Relaxed surfaces of Sr2La2O5 (Cmce)

Miller indices refer to the conventional cell with roughly a = 12.4 Å, b = 6.9 Å, c = 6.9 Å. A slab's termination, or an adsorbate's site, needn't be the most stable one. Unless it was free, the lattice is the bulk crystal's, which may come from another functional.

A (010) slab (12 La, 30 O and 12 Sr atoms), relaxed in r2SCAN:
54
Lattice="6.8577 0 0 0 12.2767 0 0 0 25.8718" pbc="T T F"
O 3.782 6.138 7.682
Sr 2.963 3.829 8.044
Sr 2.963 8.448 8.044
La 5.754 6.138 8.914
O 2.718 1.588 9.036
O 0.96 4.567 9.003
O 0.96 7.71 9.003
O 2.718 10.688 9.036
La 4.506 0 9.065
La 1.298 0 10.118
O 4.386 4.537 10.091
O 4.386 7.74 10.091
O 5.851 1.433 10.24
La 2.193 6.138 10.207
O 5.851 10.844 10.24
Sr 6.857 3.532 11.013
Sr 6.857 8.744 11.013
O 6.759 6.138 11.245
O 3.486 0 11.269
Sr 3.493 2.563 11.351
Sr 3.493 9.714 11.351
O 1.133 1.573 12.22
O 1.133 10.703 12.22
La 5.808 0 12.341
O 2.302 4.563 12.261
O 2.302 7.713 12.261
La 4.554 6.138 12.353
La 2.379 0 13.531
La 1.126 6.138 13.518
O 5.731 4.563 13.61
O 5.731 7.713 13.61
O 4.562 1.573 13.651
O 4.562 10.703 13.651
Sr 0.064 2.563 14.52
Sr 0.064 9.714 14.52
O 0.057 0 14.603
O 3.33 6.138 14.626
Sr 3.428 3.532 14.859
Sr 3.428 8.744 14.859
O 2.422 1.433 15.632
O 2.422 10.844 15.632
La 5.621 6.138 15.665
La 4.727 0 15.754
O 0.957 4.537 15.78
O 0.957 7.74 15.78
La 1.077 0 16.807
O 6.147 1.588 16.835
O 6.147 10.688 16.835
O 4.388 4.567 16.869
O 4.388 7.71 16.869
La 2.325 6.138 16.958
Sr 6.392 3.829 17.827
Sr 6.392 8.448 17.827
O 0.353 6.138 18.19

A (001) slab (16 La, 40 O and 16 Sr atoms), relaxed in r2SCAN:
72
Lattice="6.8212 0 0 0 12.2767 0 0 0 29.3553" pbc="T T F"
O 0.785 0 7.648
Sr 0.005 2.28 8.084
Sr 0.005 9.997 8.084
O 0.624 4.562 8.925
O 0.624 7.715 8.925
La 2.645 0 8.961
La 5.679 6.138 9.005
O 4.688 1.594 9.055
O 4.688 10.683 9.055
O 1.189 1.605 10.144
La 2.056 6.138 10.055
O 1.189 10.672 10.144
La 5.803 0 10.278
O 4.415 4.692 10.264
O 4.415 7.585 10.264
Sr 3.387 2.616 11.065
Sr 3.387 9.661 11.065
O 6.758 6.138 11.22
O 3.496 0 11.309
Sr 6.753 3.6 11.273
Sr 6.753 8.676 11.273
O 2.197 4.569 12.147
O 2.197 7.708 12.147
O 5.869 1.548 12.349
La 4.451 6.138 12.337
O 5.869 10.729 12.349
La 1.262 0 12.433
La 1.072 6.138 13.504
La 4.613 0 13.577
O 5.691 4.526 13.608
O 5.691 7.751 13.608
O 2.373 1.592 13.689
O 2.373 10.685 13.689
O 3.323 6.138 14.593
Sr -0.001 2.533 14.689
Sr 3.411 3.605 14.667
Sr 3.411 8.671 14.667
Sr -0.001 9.744 14.689
O 0.088 0 14.762
O 4.541 1.613 15.747
O 1.038 4.546 15.666
O 1.038 7.73 15.666
O 4.541 10.664 15.747
La 5.619 6.138 15.778
La 2.338 0 15.851
La 2.148 6.138 16.923
La 5.78 0 17.019
O 4.362 4.591 17.007
O 4.362 7.686 17.007
O 1.213 1.569 17.208
O 1.213 10.707 17.208
O 6.736 6.138 18.047
O 3.474 0 18.135
Sr 3.478 2.538 18.082
Sr 3.478 9.738 18.082
Sr 0.024 3.523 18.291
Sr 0.024 8.754 18.291
O 5.817 1.447 19.092
La 4.429 6.138 19.077
O 5.817 10.83 19.092
O 2.221 4.534 19.212
O 2.221 7.743 19.212
La 1.354 0 19.301
O 5.544 4.544 20.301
O 5.544 7.732 20.301
La 4.553 0 20.351
O 2.787 1.577 20.43
La 0.765 6.138 20.394
O 2.787 10.7 20.43
Sr 3.405 3.858 21.272
Sr 3.405 8.418 21.272
O 2.626 6.138 21.707

A (312) slab (20 La, 50 O and 20 Sr atoms), relaxed in r2SCAN with the first 28 atoms held:
90
Lattice="9.8152 0 0 -0.2835 11.9285 0 0 0 27.6106" pbc="T T F"
O 7.327 1.351 11.676
Sr 5.578 7.287 11.79
La 7.173 4.075 11.907
O 3.968 9.21 11.861
O 1.844 6.234 12.125
Sr 0.141 1.859 12.433
O 4.791 0.114 12.725
Sr 9.158 10.297 13.017
O 7.456 5.922 13.325
La 2.126 8.082 13.542
O 5.331 2.946 13.589
Sr 3.722 4.869 13.659
O 1.972 10.805 13.774
La 6.783 1.14 13.948
O 6.798 10.348 13.865
O 8.372 3.124 13.951
La 0.145 5.109 13.954
O -0.152 7.829 14.038
O 4.673 7.372 14.129
Sr 3.207 1.38 14.243
O 1.598 3.303 14.313
La 4.519 10.096 14.36
O 9.289 0.327 14.578
Sr 7.302 7.88 14.886
O 2.138 6.135 15.177
Sr 6.788 4.39 15.469
O 5.085 0.015 15.777
La 9.571 2.174 15.995
O 0.222 0.121 8.02
Sr 4.445 10.308 8.292
La 7.132 8.115 8.898
O 6.953 10.432 8.874
La 1.899 1.267 8.987
Sr 8.87 4.703 9.041
La 4.859 4.953 9.021
O 2.791 5.637 8.997
O 4.902 7.963 9.047
O 3.676 2.894 9.138
O 2.169 10.207 9.071
O 9.504 7.536 9.158
Sr 8.163 1.186 9.274
La -0.118 10.154 9.266
O 0.325 2.732 9.444
O 6.869 3.329 9.481
O 4.586 0.017 9.89
Sr 2.484 7.782 9.854
O 7.14 6.108 10.141
Sr 2.031 4.217 10.696
La 4.841 2 10.969
O 0 11.727 10.984
O 7.56 8.776 11.247
Sr 6.103 10.765 11.252
O 4.71 4.789 11.356
La 2.523 11.038 11.442
O 9.43 4.562 11.542
La 9.219 7.126 11.46
O 0.929 8.987 11.562
O 2.538 1.734 11.668
Sr 1.112 10.972 15.999
O 2.695 9.021 16.098
O 9.38 4.9 16.263
O 4.437 4.51 16.414
La 4.078 7.144 16.368
La 7.239 11.094 16.441
O 2.201 1.549 16.618
O 7.325 1.728 16.628
Sr 0.566 7.469 16.607
O 5.751 9.098 16.55
La 2.052 4.251 16.83
O 8.909 9.442 16.765
Sr 4.842 1.929 17.232
O 6.643 6.311 17.187
O 9.748 0.141 17.972
O 2.287 6.248 17.981
Sr 4.037 10.333 18.122
O 0.096 2.982 18.451
Sr 8.673 5.088 18.538
La 6.756 8.175 18.515
O 3.242 3.421 18.791
La 4.911 4.97 18.775
O 6.954 10.616 18.761
O 3.99 0.535 18.894
La 1.968 1.428 18.932
Sr 7.911 1.621 18.971
La 9.417 10.014 19.028
O 6.708 3.723 19.088
O 9.117 7.596 19.134
O 1.816 9.769 19.114
O 4.668 7.472 19.261
Sr 2.277 7.586 19.798

A (111) slab (12 La, 30 O and 12 Sr atoms), relaxed in r2SCAN with the first 21 atoms held:
54
Lattice="7.0222 0 0 -3.313 9.0874 0 0 0 29.1388" pbc="T T F"
Sr -0.161 2.474 12.32
Sr -1.818 7.018 12.32
La 3.155 1.115 12.502
O 2.923 6.211 12.98
O 2.053 3.281 13.248
O 0.396 7.825 13.248
O 1.183 0.351 13.516
La 0.95 5.447 13.994
Sr 4.267 4.088 14.176
Sr 2.61 8.632 14.176
O 3.973 1.368 14.686
O -0.474 3.322 14.883
O -1.524 6.135 14.942
La 1.499 2.212 15.499
La -0.706 8.262 15.496
O 2.316 4.339 16.053
O 1.266 7.152 16.112
O 0.133 0.019 16.31
Sr 5.204 1.842 16.819
Sr 3.548 6.386 16.819
La -0.158 5.028 17.002
Sr 1.509 3.128 8.1
La 2.954 6.344 8.068
O 3.724 4.057 8.389
O 2.24 8.449 8.682
O 1.152 5.356 8.868
O -0.521 2.415 9.072
La 4.529 1.509 9.438
Sr -1.156 4.755 9.681
Sr 0.589 0.171 9.889
O 3.918 6.497 10.099
O 2.142 2.188 10.218
O -0.524 8.495 10.561
La 1.368 7.381 11.017
La 2.649 4.359 11.091
O 5.601 0.471 11.429
O 4.632 3.303 11.488
O 0.203 5.2 11.69
O 2.889 0.889 17.261
O 0.441 2.694 17.647
O -1.247 7.143 17.737
O 4.904 4.176 17.843
La 1.067 0.334 18.588
Sr 1.085 7.863 18.769
Sr 2.666 3.993 18.983
O 3.218 6.666 19.146
O 0.339 5.236 19.297
O 5.483 0.958 19.359
La -0.585 3.028 19.862
La -1.778 6.246 19.983
O 1.575 2.144 20.239
O -0.779 8.328 20.344
O 4.482 3.762 20.799
Sr 3.553 1.333 21.063
